Relaxed structures from a DFT study of an adlayer of atomic Mo on Mo(321)

They can include metastable forms and reference structures, such as a clean host or a free molecule. Learned potentials proposed many of the starting structures, and made any amorphous part.

A slab (Mo76), relaxed in rev-vdW-DF2 with the first 30 atoms held:
76
Lattice="9.9571 0 0 -1.9914 11.1768 0 0 0 25" pbc="T T F"
Mo 0 0 6
Mo 7.966 1.863 6
Mo 5.974 3.726 6
Mo 3.983 5.588 6
Mo 1.991 7.451 6
Mo 0 9.314 6
Mo 2.987 0.532 6.841
Mo 0.996 2.395 6.841
Mo 8.961 4.258 6.841
Mo 6.97 6.121 6.841
Mo 4.978 7.983 6.841
Mo 2.987 9.846 6.841
Mo 5.974 1.065 7.683
Mo 3.983 2.927 7.683
Mo 1.991 4.79 7.683
Mo 0 6.653 7.683
Mo 7.966 8.516 7.683
Mo 5.974 10.379 7.683
Mo 8.961 1.597 8.525
Mo 6.97 3.46 8.525
Mo 4.978 5.322 8.525
Mo 2.987 7.185 8.525
Mo 0.996 9.048 8.525
Mo -0.996 10.911 8.525
Mo 3.983 0.266 9.366
Mo 1.991 2.129 9.366
Mo 0 3.992 9.366
Mo 7.966 5.854 9.366
Mo 5.974 7.717 9.366
Mo 3.983 9.58 9.366
Mo 6.955 0.799 10.196
Mo 4.97 2.667 10.182
Mo 2.983 4.53 10.195
Mo 0.99 6.395 10.193
Mo -1.006 8.252 10.199
Mo 6.967 10.12 10.19
Mo 0.012 1.321 11.024
Mo 7.974 3.184 11.035
Mo 5.99 5.049 11.046
Mo 2.005 8.765 11.02
Mo 4.002 6.904 11.059
Mo 0.017 10.626 11.068
Mo 3.017 1.854 11.902
Mo 1.029 3.716 11.902
Mo -0.959 5.567 11.902
Mo 7.004 7.43 11.905
Mo 5.013 9.298 11.899
Mo 3.008 11.166 11.904
Mo 7.986 0.509 12.736
Mo 6.007 2.376 12.737
Mo 4.033 4.228 12.749
Mo 7.995 9.832 12.749
Mo 2.043 6.096 12.752
Mo 0.028 7.953 12.755
Mo 8.987 2.892 13.547
Mo 2.978 8.545 13.547
Mo 1.016 1.061 13.561
Mo 6.991 4.806 13.602
Mo 5.011 6.653 13.628
Mo 1.028 10.361 13.601
Mo 3.969 1.598 14.402
Mo 1.976 3.47 14.443
Mo 7.978 7.179 14.392
Mo 5.956 9.005 14.394
Mo 3.986 10.893 14.429
Mo -0.001 5.327 14.458
Mo 6.942 2.147 15.14
Mo 4.925 3.975 15.103
Mo 2.99 5.899 15.108
Mo 0.964 7.714 15.118
Mo -1.026 9.617 15.099
Mo 8.889 0.307 15.162
Mo 3.881 8.385 15.776
Mo 1.924 0.814 15.852
Mo -0.034 2.603 15.885
Mo 7.997 4.451 15.866

A slab (Mo78), relaxed in rev-vdW-DF2 with the first 30 atoms held:
78
Lattice="9.9571 0 0 -1.9914 11.1768 0 0 0 25" pbc="T T F"
Mo 0 0 6
Mo 7.966 1.863 6
Mo 5.974 3.726 6
Mo 3.983 5.588 6
Mo 1.991 7.451 6
Mo 0 9.314 6
Mo 2.987 0.532 6.841
Mo 0.996 2.395 6.841
Mo 8.961 4.258 6.841
Mo 6.97 6.121 6.841
Mo 4.978 7.983 6.841
Mo 2.987 9.846 6.841
Mo 5.974 1.065 7.683
Mo 3.983 2.927 7.683
Mo 1.991 4.79 7.683
Mo 0 6.653 7.683
Mo 7.966 8.516 7.683
Mo 5.974 10.379 7.683
Mo 8.961 1.597 8.525
Mo 6.97 3.46 8.525
Mo 4.978 5.322 8.525
Mo 2.987 7.185 8.525
Mo 0.996 9.048 8.525
Mo -0.996 10.911 8.525
Mo 3.983 0.266 9.366
Mo 1.991 2.129 9.366
Mo 0 3.992 9.366
Mo 7.966 5.854 9.366
Mo 5.974 7.717 9.366
Mo 3.983 9.58 9.366
Mo 6.963 0.801 10.192
Mo 4.971 2.663 10.192
Mo 2.98 4.526 10.192
Mo 0.988 6.389 10.192
Mo -1.003 8.252 10.193
Mo 6.963 10.115 10.193
Mo 0.011 1.323 11.038
Mo 7.977 3.186 11.038
Mo 5.985 5.048 11.038
Mo 3.992 6.912 11.038
Mo 2.001 8.774 11.038
Mo 0.01 10.637 11.038
Mo 3.019 1.843 11.909
Mo 1.028 3.706 11.908
Mo -0.963 5.569 11.908
Mo 7.002 7.432 11.908
Mo 5.01 9.295 11.909
Mo 3.019 11.157 11.908
Mo 8 0.508 12.747
Mo 6.009 2.37 12.748
Mo 4.017 4.233 12.748
Mo 2.026 6.095 12.749
Mo 0.034 7.959 12.748
Mo 8 9.822 12.748
Mo 1.024 1.045 13.577
Mo 8.99 2.91 13.576
Mo 6.998 4.771 13.575
Mo 5.006 6.635 13.576
Mo 3.014 8.495 13.577
Mo 1.023 10.36 13.577
Mo 0.008 5.31 14.45
Mo 5.981 9.037 14.45
Mo 3.991 1.586 14.45
Mo 2.001 3.448 14.451
Mo 7.974 7.173 14.45
Mo 3.991 10.901 14.451
Mo 8.917 0.292 15.153
Mo 6.927 2.154 15.155
Mo 4.937 4.017 15.154
Mo 2.945 5.879 15.155
Mo 0.952 7.743 15.154
Mo -1.04 9.605 15.155
Mo 1.964 0.769 15.903
Mo -0.028 2.632 15.904
Mo 7.939 4.494 15.903
Mo 5.945 6.359 15.904
Mo 3.954 8.222 15.903
Mo 1.962 10.085 15.904

A slab (Mo78), relaxed in rev-vdW-DF2 with the first 30 atoms held:
78
Lattice="9.9571 0 0 -1.9914 11.1768 0 0 0 25" pbc="T T F"
Mo 0 0 6
Mo 7.966 1.863 6
Mo 5.974 3.726 6
Mo 3.983 5.588 6
Mo 1.991 7.451 6
Mo 0 9.314 6
Mo 2.987 0.532 6.841
Mo 0.996 2.395 6.841
Mo 8.961 4.258 6.841
Mo 6.97 6.121 6.841
Mo 4.978 7.983 6.841
Mo 2.987 9.846 6.841
Mo 5.974 1.065 7.683
Mo 3.983 2.927 7.683
Mo 1.991 4.79 7.683
Mo 0 6.653 7.683
Mo 7.966 8.516 7.683
Mo 5.974 10.379 7.683
Mo 8.961 1.597 8.525
Mo 6.97 3.46 8.525
Mo 4.978 5.322 8.525
Mo 2.987 7.185 8.525
Mo 0.996 9.048 8.525
Mo -0.996 10.911 8.525
Mo 3.983 0.266 9.366
Mo 1.991 2.129 9.366
Mo 0 3.992 9.366
Mo 7.966 5.854 9.366
Mo 5.974 7.717 9.366
Mo 3.983 9.58 9.366
Mo 6.963 0.801 10.193
Mo 4.968 2.663 10.195
Mo 2.984 4.53 10.192
Mo 0.996 6.407 10.193
Mo -1.007 8.249 10.2
Mo 6.961 10.112 10.192
Mo 0.008 1.318 11.03
Mo 7.966 3.183 11.036
Mo 5.987 5.048 11.047
Mo 2.008 8.776 11.037
Mo 0.011 10.633 11.036
Mo 4.002 6.908 11.072
Mo 1.014 3.715 11.848
Mo 3.02 1.849 11.898
Mo -0.981 5.566 11.912
Mo 6.995 7.435 11.916
Mo 5.008 9.298 11.91
Mo 3.015 11.167 11.906
Mo 8.003 0.505 12.745
Mo 6.018 2.377 12.739
Mo 2.014 6.103 12.749
Mo 0.021 7.966 12.747
Mo 7.991 9.837 12.747
Mo 4.027 4.235 12.751
Mo 8.977 2.911 13.54
Mo 1.026 1.061 13.567
Mo 6.983 4.797 13.609
Mo 5.031 6.63 13.624
Mo 3.011 8.495 13.581
Mo 1.025 10.347 13.572
Mo 1.961 3.479 14.374
Mo -0.025 5.326 14.434
Mo 7.988 7.217 14.401
Mo 5.958 9.016 14.405
Mo 3.991 10.908 14.437
Mo 4.018 1.591 14.473
Mo 8.931 0.308 15.176
Mo 6.974 2.133 15.166
Mo 4.905 3.93 15.185
Mo 2.968 5.893 15.18
Mo 0.952 7.743 15.175
Mo -1.034 9.588 15.151
Mo 2.014 0.838 15.932
Mo -0.025 2.682 15.914
Mo 7.996 4.412 15.895
Mo 3.918 8.26 15.874
Mo 1.954 10.074 15.896
Mo 2.833 3.254 16.598

A slab (Mo80), relaxed in rev-vdW-DF2 with the first 30 atoms held:
80
Lattice="9.9571 0 0 -1.9914 11.1768 0 0 0 25" pbc="T T F"
Mo 0 0 6
Mo 7.966 1.863 6
Mo 5.974 3.726 6
Mo 3.983 5.588 6
Mo 1.991 7.451 6
Mo 0 9.314 6
Mo 2.987 0.532 6.841
Mo 0.996 2.395 6.841
Mo 8.961 4.258 6.841
Mo 6.97 6.121 6.841
Mo 4.978 7.983 6.841
Mo 2.987 9.846 6.841
Mo 5.974 1.065 7.683
Mo 3.983 2.927 7.683
Mo 1.991 4.79 7.683
Mo 0 6.653 7.683
Mo 7.966 8.516 7.683
Mo 5.974 10.379 7.683
Mo 8.961 1.597 8.525
Mo 6.97 3.46 8.525
Mo 4.978 5.322 8.525
Mo 2.987 7.185 8.525
Mo 0.996 9.048 8.525
Mo -0.996 10.911 8.525
Mo 3.983 0.266 9.366
Mo 1.991 2.129 9.366
Mo 0 3.992 9.366
Mo 7.966 5.854 9.366
Mo 5.974 7.717 9.366
Mo 3.983 9.58 9.366
Mo 6.963 0.801 10.2
Mo 4.971 2.664 10.197
Mo 2.979 4.528 10.193
Mo 0.992 6.4 10.185
Mo -1 8.256 10.192
Mo 6.959 10.114 10.196
Mo 0.008 1.319 11.04
Mo 7.966 3.178 11.036
Mo 5.984 5.048 11.036
Mo 3.992 6.92 11.043
Mo 2.003 8.779 11.047
Mo 0.01 10.638 11.041
Mo 3.019 1.845 11.896
Mo 1.011 3.716 11.867
Mo -0.978 5.578 11.888
Mo 6.993 7.442 11.915
Mo 5.009 9.301 11.916
Mo 3.018 11.162 11.911
Mo 4.009 4.246 12.732
Mo 2.02 6.103 12.741
Mo 0.033 7.957 12.744
Mo 8.003 9.819 12.744
Mo 7.998 0.511 12.755
Mo 6.006 2.38 12.76
Mo 1.015 1.054 13.568
Mo 8.979 2.921 13.557
Mo 7.003 4.782 13.563
Mo 5.02 6.627 13.584
Mo 3.02 8.49 13.598
Mo 1.019 10.353 13.594
Mo 2.007 3.431 14.368
Mo 0.012 5.319 14.433
Mo 7.977 7.2 14.449
Mo 4.019 1.563 14.456
Mo 5.973 9.064 14.459
Mo 3.985 10.905 14.452
Mo 8.936 0.272 15.169
Mo 6.951 2.148 15.187
Mo 4.933 3.999 15.211
Mo 0.965 7.762 15.21
Mo -1.033 9.572 15.162
Mo 2.969 5.877 15.271
Mo 1.968 0.85 15.942
Mo 7.916 4.5 15.914
Mo 5.941 6.359 15.912
Mo 3.936 8.226 15.93
Mo 1.947 10.101 15.936
Mo -0.022 2.686 15.98
Mo 2.923 3.23 16.71
Mo 1.061 4.887 16.721

A slab (Mo80), relaxed in rev-vdW-DF2 with the first 30 atoms held:
80
Lattice="9.9571 0 0 -1.9914 11.1768 0 0 0 25" pbc="T T F"
Mo 0 0 6
Mo 7.966 1.863 6
Mo 5.974 3.726 6
Mo 3.983 5.588 6
Mo 1.991 7.451 6
Mo 0 9.314 6
Mo 2.987 0.532 6.841
Mo 0.996 2.395 6.841
Mo 8.961 4.258 6.841
Mo 6.97 6.121 6.841
Mo 4.978 7.983 6.841
Mo 2.987 9.846 6.841
Mo 5.974 1.065 7.683
Mo 3.983 2.927 7.683
Mo 1.991 4.79 7.683
Mo 0 6.653 7.683
Mo 7.966 8.516 7.683
Mo 5.974 10.379 7.683
Mo 8.961 1.597 8.525
Mo 6.97 3.46 8.525
Mo 4.978 5.322 8.525
Mo 2.987 7.185 8.525
Mo 0.996 9.048 8.525
Mo -0.996 10.911 8.525
Mo 3.983 0.266 9.366
Mo 1.991 2.129 9.366
Mo 0 3.992 9.366
Mo 7.966 5.854 9.366
Mo 5.974 7.717 9.366
Mo 3.983 9.58 9.366
Mo 6.966 0.812 10.19
Mo 4.971 2.663 10.202
Mo 2.979 4.527 10.19
Mo 0.991 6.4 10.19
Mo -1.004 8.252 10.202
Mo 6.962 10.115 10.19
Mo 0.008 1.321 11.043
Mo 7.97 3.187 11.043
Mo 5.985 5.053 11.039
Mo 3.991 6.909 11.043
Mo 1.995 8.775 11.043
Mo 0.011 10.642 11.04
Mo 3.015 1.851 11.902
Mo 1.01 3.717 11.865
Mo -0.976 5.576 11.914
Mo 6.998 7.44 11.902
Mo 4.993 9.305 11.865
Mo 3.007 11.165 11.914
Mo 7.994 0.512 12.745
Mo 6.011 2.379 12.749
Mo 4.018 4.244 12.747
Mo 2.02 6.1 12.745
Mo 0.037 7.968 12.749
Mo 8.001 9.832 12.747
Mo 1.038 1.048 13.579
Mo 8.985 2.909 13.573
Mo 7.004 4.77 13.59
Mo 5.02 6.636 13.579
Mo 3.01 8.498 13.573
Mo 1.03 10.358 13.59
Mo 1.977 3.477 14.388
Mo -0.006 5.328 14.437
Mo 5.96 9.065 14.387
Mo 3.977 10.917 14.437
Mo 4.011 1.596 14.481
Mo 7.994 7.184 14.481
Mo 6.972 2.128 15.187
Mo 4.925 3.973 15.229
Mo 0.998 7.717 15.186
Mo -1.049 9.562 15.229
Mo 8.936 0.293 15.255
Mo 2.962 5.881 15.255
Mo -0.007 2.627 15.94
Mo 7.918 4.493 15.911
Mo 3.976 8.215 15.94
Mo 1.944 10.082 15.911
Mo 1.992 0.842 15.958
Mo 5.975 6.43 15.958
Mo 2.885 3.299 16.607
Mo 6.867 8.888 16.607

A slab (Mo84), relaxed in rev-vdW-DF2 with the first 30 atoms held:
84
Lattice="9.9571 0 0 -1.9914 11.1768 0 0 0 25" pbc="T T F"
Mo 0 0 6
Mo 7.966 1.863 6
Mo 5.974 3.726 6
Mo 3.983 5.588 6
Mo 1.991 7.451 6
Mo 0 9.314 6
Mo 2.987 0.532 6.841
Mo 0.996 2.395 6.841
Mo 8.961 4.258 6.841
Mo 6.97 6.121 6.841
Mo 4.978 7.983 6.841
Mo 2.987 9.846 6.841
Mo 5.974 1.065 7.683
Mo 3.983 2.927 7.683
Mo 1.991 4.79 7.683
Mo 0 6.653 7.683
Mo 7.966 8.516 7.683
Mo 5.974 10.379 7.683
Mo 8.961 1.597 8.525
Mo 6.97 3.46 8.525
Mo 4.978 5.322 8.525
Mo 2.987 7.185 8.525
Mo 0.996 9.048 8.525
Mo -0.996 10.911 8.525
Mo 3.983 0.266 9.366
Mo 1.991 2.129 9.366
Mo 0 3.992 9.366
Mo 7.966 5.854 9.366
Mo 5.974 7.717 9.366
Mo 3.983 9.58 9.366
Mo 6.961 0.808 10.192
Mo 4.97 2.671 10.192
Mo 2.978 4.534 10.192
Mo 0.987 6.397 10.192
Mo -1.005 8.26 10.192
Mo 6.961 10.123 10.192
Mo 0.003 1.322 11.042
Mo 7.968 3.185 11.042
Mo 5.977 5.048 11.041
Mo 3.986 6.91 11.041
Mo 1.994 8.773 11.041
Mo 0.003 10.636 11.041
Mo 4.988 0 11.877
Mo 2.997 1.862 11.877
Mo 1.006 3.725 11.877
Mo -0.986 5.588 11.877
Mo 6.979 7.451 11.877
Mo 4.988 9.314 11.877
Mo 7.993 0.513 12.746
Mo 6.001 2.376 12.745
Mo 4.011 4.239 12.746
Mo 2.018 6.102 12.746
Mo 0.027 7.964 12.745
Mo 7.993 9.827 12.746
Mo 1.023 1.046 13.578
Mo 8.988 2.908 13.579
Mo 6.998 4.771 13.58
Mo 5.006 6.634 13.579
Mo 3.014 8.496 13.579
Mo 1.022 10.36 13.579
Mo 4.004 1.578 14.415
Mo 2.013 3.441 14.414
Mo 0.022 5.303 14.415
Mo 7.987 7.166 14.415
Mo 5.995 9.029 14.415
Mo 4.004 10.892 14.416
Mo 8.96 0.264 15.288
Mo 6.969 2.127 15.288
Mo 4.978 3.989 15.288
Mo 2.986 5.852 15.29
Mo 0.996 7.715 15.288
Mo -0.997 9.577 15.288
Mo 1.949 0.826 15.996
Mo -0.042 2.687 15.995
Mo 7.925 4.551 15.995
Mo 5.933 6.414 15.995
Mo 3.942 8.277 15.996
Mo 1.95 10.139 15.995
Mo 4.954 1.306 16.738
Mo 2.962 3.17 16.739
Mo 0.973 5.031 16.74
Mo -1.019 6.895 16.739
Mo 6.944 8.759 16.739
Mo 4.956 10.62 16.739
